Relaxed surfaces of InMoP3O12 (R-3)

Miller indices refer to the conventional cell with roughly a = 8.6 Å, c = 22.6 Å. A slab's termination, or an adsorbate's site, needn't be the most stable one. Unless it was free, the lattice is the bulk crystal's, which may come from another functional.

A (0001) slab (4 In, 4 Mo, 48 O and 12 P atoms), relaxed in r2SCAN:
68
Lattice="8.5955 0 0 -4.2977 7.4439 0 0 0 28.4979" pbc="T T F"
O 1.687 0.461 7.63
O 7.353 1.23 7.63
O 3.854 5.752 7.63
Mo 0 0 8.368
O -1.11 3.597 8.678
O 1.738 4.684 8.678
O -0.628 6.606 8.678
P 2.601 0.169 8.96
P 7.148 2.168 8.96
P 3.144 5.106 8.96
O 2.995 1.47 9.559
O 5.825 1.859 9.559
O 4.073 4.115 9.559
O -0.278 1.406 9.701
O 3.22 6.5 9.701
O -2.941 6.982 9.701
In 0 4.963 9.877
In 4.298 2.481 10.911
O 0.271 3.363 11.258
O -1.521 5.528 11.258
O 1.25 5.997 11.258
O 4.714 0.806 12.156
O 2.639 2.959 12.156
O 5.54 3.679 12.156
P 1.161 2.887 12.356
P -2.378 4.995 12.356
P 1.217 7.006 12.356
O 0.74 1.385 12.659
O -3.468 6.11 12.659
O 2.728 7.392 12.659
Mo 0 0 13.68
O 0.795 3.632 13.687
O -1.55 4.939 13.687
O 0.755 6.317 13.687
O 1.55 0.024 14.811
O 7.8 1.331 14.811
Mo 0 4.963 14.818
O 3.543 6.09 14.811
O -0.74 3.577 15.839
O 1.57 5.014 15.839
O -0.83 6.296 15.839
P -1.161 2.075 16.142
P 3.081 5.401 16.142
P -1.92 7.412 16.142
O 3.055 1.284 16.342
O 5.956 2.004 16.342
O 3.882 4.156 16.342
O -0.271 1.6 17.24
O 3.048 6.409 17.24
O -2.777 6.879 17.24
In 4.298 2.481 17.587
In 0 0 18.621
O 0.278 3.557 18.797
O -1.357 5.424 18.797
O 1.078 5.907 18.797
O 4.522 0.848 18.938
O 2.771 3.104 18.938
O 5.6 3.492 18.938
P 1.447 2.795 19.538
P -2.601 4.793 19.538
P 1.154 7.3 19.538
O 6.858 0.278 19.82
O 1.11 1.366 19.82
O 4.926 5.8 19.82
Mo 0 4.963 20.13
O 1.243 3.732 20.867
O -1.687 4.501 20.867
O 0.444 6.654 20.867

A (01-12) slab (4 In, 4 Mo, 48 O and 12 P atoms), relaxed in r2SCAN with the first 24 atoms held:
68
Lattice="8.5955 0 0 0 8.9887 0 0 0 26.8361" pbc="T T F"
O 1.287 8.756 11.337
O 1.626 5.725 11.462
Mo 4.298 2.586 11.645
In 0 7.107 11.663
O 7.267 5.442 11.891
O 6.929 8.392 11.886
P 7.338 3.954 12.037
P 5.447 8.381 12.068
O 4.977 0.887 12.173
O 5.853 3.451 12.246
O 8.215 3.366 13.092
O 3.5 2.727 13.34
O 5.096 7.801 13.497
O 0.38 7.162 13.744
O 2.742 7.076 14.59
O 3.619 0.651 14.663
P 3.149 2.146 14.769
P 1.257 6.573 14.799
O 1.329 5.086 14.945
O 1.667 2.135 14.95
In 0 3.42 15.174
Mo 4.298 7.941 15.191
O 6.97 4.802 15.374
O 7.309 1.772 15.499
O 0.666 2.947 7.321
O 4.581 2.385 7.553
O 7.68 4.801 8.282
O 6.972 2.127 8.359
O 5.728 6.357 8.412
P 5.443 1.728 8.533
O 5.472 0.205 8.644
Mo 8.582 2.967 8.842
P 7.127 6.069 8.79
In 4.16 7.641 9.126
O 2.561 8.921 9.115
O 2.981 5.934 9.286
O 7.983 7.028 9.505
O 0.678 1.397 9.572
O 1.464 4.012 9.601
O 5.131 2.296 10
P 1.843 0.627 10.252
P 2.357 5.037 10.337
O 7.694 3.36 10.66
O 2.737 1.696 10.928
O 3.501 4.194 11.032
O 4.61 7.578 11.121
O 3.986 2.95 15.715
O 5.094 6.334 15.805
O 5.858 8.831 15.909
O 0.902 7.167 16.176
P 6.238 5.49 16.499
P 6.752 0.912 16.584
O 3.464 8.231 16.837
O 7.132 6.516 17.235
O 7.918 0.142 17.264
O 0.612 3.499 17.331
O 5.615 4.593 17.55
O 6.034 1.606 17.722
In 4.436 2.886 17.711
P 1.469 4.458 18.046
Mo 0.013 7.561 17.994
O 3.124 1.333 18.192
P 3.153 8.799 18.303
O 2.867 4.17 18.424
O 1.623 8.401 18.477
O 0.916 5.726 18.554
O 4.015 8.142 19.283
O 7.929 7.58 19.515

A (11-20) slab (6 In, 6 Mo, 72 O and 18 P atoms), relaxed in r2SCAN with the first 40 atoms held:
102
Lattice="8.9887 0 0 0.7693 12.4132 0 0 0 28.5197" pbc="T T F"
O 0.846 4.251 11.588
O 6.245 7.739 11.629
P 4.705 3.04 11.854
P 9.163 3.166 12.368
O 4.033 1.956 12.634
O 8.392 10.881 12.593
O 5.813 3.728 12.727
O 2.197 7.379 12.705
O 5.442 10.886 12.931
O 1.002 2.081 12.973
P 3.954 11.032 13.003
P 6.255 7.557 13.111
O 3.295 9.666 13.406
O 8.324 3.882 13.503
O 6.836 6.128 13.462
O 4.761 7.452 13.581
O 3.366 12.087 13.88
O 6.996 8.539 13.963
In 2.651 1.756 14.26
Mo 6.696 4.433 14.26
Mo 3.062 7.98 14.26
In 7.107 10.658 14.26
O 6.392 0.326 14.64
O 2.762 3.875 14.557
O 4.997 4.962 14.939
O 1.434 8.531 15.017
O 6.463 2.747 15.114
O 2.922 6.285 15.058
P 3.502 4.856 15.409
P 5.804 1.381 15.517
O 8.756 10.332 15.547
O 4.316 1.527 15.589
O 7.56 5.035 15.815
O 3.945 8.685 15.793
O 1.366 1.532 15.927
O 5.725 10.458 15.885
P 0.595 9.247 16.151
P 5.053 9.373 16.666
O 3.513 4.674 16.891
O 8.911 8.162 16.932
O 1.344 1.658 7.224
O 6.189 10.999 7.466
O 6.436 1.445 8.395
P 5.666 10.037 8.413
O 6.21 8.655 8.606
O 1.852 9.977 8.557
P 1.396 1.518 8.672
O 0.666 4.937 8.694
P 8.216 4.985 9.012
O 7.377 3.788 9.143
O 7.518 6.286 9.085
O 1.945 0.094 9.165
O 4.432 10.301 9.218
O 8.92 1.462 9.327
O 2.223 2.52 9.484
Mo 7.141 1.75 9.875
Mo 2.55 10.786 9.856
In 2.267 4.463 10.138
In 7.59 8.127 10.139
O 7.75 10.161 10.214
O 2.553 6.52 10.346
O 5.499 2.389 10.67
O 0.924 11.329 10.699
O 6.978 0.106 10.772
O 2.448 8.98 10.829
O 9.348 7.555 11.041
P 8.438 11.171 11.133
P 1.878 7.611 11.157
O 3.909 4.198 11.309
O 8.043 2.567 11.513
O 3.473 11.255 11.543
O 6.285 1.158 16.977
O 1.715 9.846 17.007
O 5.849 8.215 17.21
P 1.32 1.242 17.387
P 7.879 4.802 17.362
O 0.41 4.858 17.479
O 7.31 3.433 17.69
O 2.78 12.307 17.748
O 8.834 1.084 17.821
O 4.259 10.024 17.85
O 7.205 5.893 18.174
O 2.008 2.252 18.306
In 2.168 4.286 18.381
In 7.49 7.951 18.382
Mo 2.617 10.663 18.645
Mo 7.208 1.627 18.664
O 7.535 9.893 19.036
O 0.838 10.951 19.192
O 5.326 2.113 19.302
O 2.24 6.127 19.435
O 2.381 8.625 19.377
O 7.813 12.32 19.354
P 1.542 7.428 19.508
O 9.092 7.476 19.825
P 8.362 10.895 19.848
O 3.548 3.759 19.914
O 7.906 2.436 19.962
P 4.092 2.376 20.107
O 3.322 10.968 20.124
O 3.569 1.414 21.054
O 8.414 10.755 21.296
